Relaxed structures from a DFT study of one HCl molecule on free-standing graphene with a six-atom hole (one ring) whose 6 rim atoms are replaced by O

They can include metastable forms, forms that only their symmetry keeps from distorting, and reference structures, such as a clean host or a free molecule. Many lattices were held, and may come from another functional. Learned potentials proposed many of the starting structures, and made any amorphous part.

A sheet (60 C, 1 Cl, 1 H and 6 O atoms), relaxed in r2SCAN+rVV10:
68
Lattice="14.7365 0 0 -7.3683 12.7622 0 0 0 14" pbc="T T F"
C 3.623 0.742 0.016
C 6.104 0.747 0.024
C 8.587 0.747 0.025
C 11.068 0.742 0.019
C 4.867 1.442 0.022
C 9.825 1.442 0.023
O 2.422 1.451 0.006
C 7.346 1.46 0.025
O 12.27 1.451 0.009
C 2.409 2.845 0.018
C 12.282 2.845 0.02
O -0.023 2.862 0.01
C 4.878 2.869 0.022
C 7.346 2.868 0.025
C 9.813 2.869 0.024
C -1.237 3.549 0.02
C 1.192 3.548 0.019
C 3.637 3.572 0.022
C 6.105 3.577 0.024
C 8.586 3.577 0.025
C 11.054 3.572 0.024
C -1.252 4.975 0.024
C 1.207 4.975 0.023
C 3.653 4.992 0.025
C 6.111 5.006 0.024
C 8.58 5.006 0.025
C 11.038 4.992 0.026
C -2.473 5.699 0.026
C -0.023 5.698 0.024
C 2.428 5.699 0.025
C 4.892 5.71 0.025
C 7.346 5.726 0.024
C 9.799 5.71 0.026
C -2.476 7.131 0.026
C -0.023 7.115 0.025
C 2.431 7.131 0.025
C 4.895 7.142 0.024
C 7.346 7.143 0.022
C 9.796 7.142 0.024
C -3.715 7.849 0.024
C -1.257 7.835 0.025
C 1.212 7.835 0.025
C 3.67 7.849 0.024
C 6.116 7.866 0.021
C 8.575 7.866 0.021
C -3.731 9.269 0.021
C -1.263 9.264 0.024
C 1.218 9.264 0.024
C 3.686 9.269 0.022
C 6.132 9.293 0.016
C 8.559 9.293 0.016
C -4.959 9.996 0.016
C -2.49 9.972 0.022
C -0.022 9.972 0.024
C 2.445 9.972 0.022
C 4.914 9.996 0.017
O 7.346 9.978 0.005
O -4.946 11.39 0.004
C -2.501 11.399 0.021
C -0.023 11.381 0.025
C 2.456 11.398 0.022
O 4.901 11.39 0.007
C -3.745 12.098 0.016
C -1.264 12.094 0.024
C 1.219 12.094 0.025
C 3.7 12.098 0.018
H 14.607 0.218 0.996
Cl 14.674 0.098 2.269

A sheet (60 C, 1 Cl, 1 H and 6 O atoms), relaxed in r2SCAN+rVV10:
68
Lattice="14.7365 0 0 -7.3683 12.7622 0 0 0 14" pbc="T T F"
C 3.652 0.707 5.882
C 6.132 0.711 5.886
C 8.616 0.711 5.885
C 11.097 0.707 5.877
O 2.45 1.415 5.874
C 4.895 1.407 5.885
C 7.374 1.425 5.886
C 9.853 1.407 5.882
O 12.297 1.416 5.866
O 0.006 2.827 5.871
C 2.437 2.81 5.881
C 4.906 2.834 5.885
C 7.374 2.833 5.885
C 9.841 2.833 5.883
C 12.31 2.809 5.878
C -1.208 3.513 5.88
C 1.219 3.513 5.881
C 3.665 3.537 5.885
C 6.133 3.542 5.886
C 8.614 3.542 5.885
C 11.082 3.537 5.882
C -1.224 4.939 5.884
C 1.235 4.94 5.884
C 3.681 4.956 5.886
C 6.14 4.971 5.886
C 8.608 4.971 5.885
C 11.066 4.956 5.885
C -2.445 5.664 5.886
C 0.006 5.663 5.885
C 2.456 5.664 5.886
C 4.92 5.675 5.886
C 7.374 5.691 5.885
C 9.827 5.675 5.886
C -2.448 7.096 5.886
C 0.006 7.08 5.886
C 2.459 7.096 5.886
C 4.923 7.107 5.885
C 7.374 7.107 5.883
C 9.824 7.107 5.885
C -3.687 7.814 5.886
C -1.228 7.8 5.886
C 1.24 7.8 5.885
C 3.698 7.814 5.884
C 6.144 7.831 5.882
C 8.603 7.83 5.883
C -3.703 9.234 5.884
C -1.235 9.228 5.886
C 1.246 9.228 5.884
C 3.714 9.234 5.881
C 6.16 9.258 5.877
C 8.587 9.257 5.879
C -2.462 9.937 5.885
C 0.006 9.937 5.885
C 2.473 9.937 5.882
O 7.374 9.943 5.868
C -4.931 9.96 5.88
C 4.942 9.962 5.876
C 0.006 11.345 5.886
O -4.918 11.355 5.873
C -2.473 11.363 5.885
C 2.485 11.363 5.881
O 4.929 11.355 5.864
C -3.717 12.063 5.881
C -1.236 12.059 5.886
C 1.247 12.059 5.884
C 3.729 12.063 5.876
H 0.256 0.143 6.875
Cl 0.049 0.043 8.136

A sheet (60 C, 1 Cl, 1 H and 6 O atoms), relaxed in r2SCAN+rVV10:
68
Lattice="14.7365 0 0 -7.3683 12.7622 0 0 0 14" pbc="T T F"
Cl 0.007 0.006 5.87
H 0.056 0.049 7.148
C 3.654 0.708 8.119
C 6.135 0.712 8.113
C 8.619 0.712 8.113
C 11.1 0.708 8.12
O 2.453 1.416 8.128
C 4.898 1.407 8.115
C 7.377 1.425 8.113
C 9.856 1.407 8.116
O 12.301 1.416 8.13
O 0.009 2.827 8.129
C 2.44 2.81 8.119
C 4.909 2.834 8.115
C 7.377 2.834 8.113
C 9.844 2.834 8.115
C 12.313 2.81 8.12
C -1.205 3.513 8.12
C 1.222 3.513 8.119
C 3.668 3.537 8.115
C 6.136 3.542 8.114
C 8.618 3.542 8.114
C 11.086 3.537 8.116
C -1.221 4.94 8.115
C 1.238 4.94 8.115
C 3.685 4.957 8.113
C 6.143 4.971 8.113
C 8.611 4.971 8.114
C 11.069 4.957 8.114
C -2.442 5.664 8.113
C 0.009 5.663 8.115
C 2.459 5.664 8.113
C 4.923 5.675 8.113
C 7.377 5.691 8.114
C 9.831 5.675 8.113
C -2.445 7.096 8.113
C 0.009 7.08 8.113
C 2.462 7.096 8.112
C 4.926 7.107 8.113
C 7.377 7.108 8.115
C 9.828 7.107 8.114
C -3.684 7.814 8.113
C -1.225 7.8 8.113
C 1.243 7.8 8.113
C 3.701 7.814 8.113
C 6.147 7.831 8.116
C 8.607 7.831 8.116
C -3.7 9.234 8.115
C -1.232 9.229 8.113
C 1.249 9.229 8.113
C 3.717 9.234 8.115
C 6.163 9.258 8.12
C 8.59 9.258 8.12
C -2.459 9.937 8.115
C 0.009 9.938 8.113
C 2.476 9.937 8.115
O 7.377 9.944 8.13
C -4.928 9.961 8.119
C 4.945 9.961 8.12
C 0.009 11.346 8.112
O -4.915 11.355 8.129
C -2.47 11.364 8.115
C 2.488 11.364 8.115
O 4.932 11.355 8.13
C -3.714 12.063 8.119
C -1.233 12.059 8.113
C 1.25 12.059 8.113
C 3.731 12.063 8.12
